Relaxed structures: Fm-3m Co(100) on P42/nmc ZrO2(001)

2 cells of Co(100) on 1 of ZrO2(001), with [010] along [100]; the film is strained by +2.7% and +2.7% in the plane and −2.9% along its normal. The learned potential PET-MAD placed the film on the substrate, for up to three pairs of terminations. DFT then relaxed up to 6 Å on each side of the interface, with the rest of the substrate held and the rest of the film rigid, and the same atoms of each slab alone.

The strained slab of Fm-3m Co(100) alone (Co14), relaxed in r2SCAN+rVV10:
14
Lattice="3.5958 0 0 0 3.5958 0 0 0 24" pbc="T T F"
Co 0.928 1.081 6.959
Co 2.725 2.879 6.959
Co 2.725 1.081 8.604
Co 0.928 2.879 8.604
Co 0.928 1.081 10.307
Co 2.725 2.879 10.307
Co 2.725 1.081 12
Co 0.928 2.879 12
Co 0.928 1.081 13.7
Co 2.725 2.879 13.7
Co 2.725 1.081 15.399
Co 0.928 2.879 15.399
Co 0.928 1.081 17.099
Co 2.725 2.879 17.099
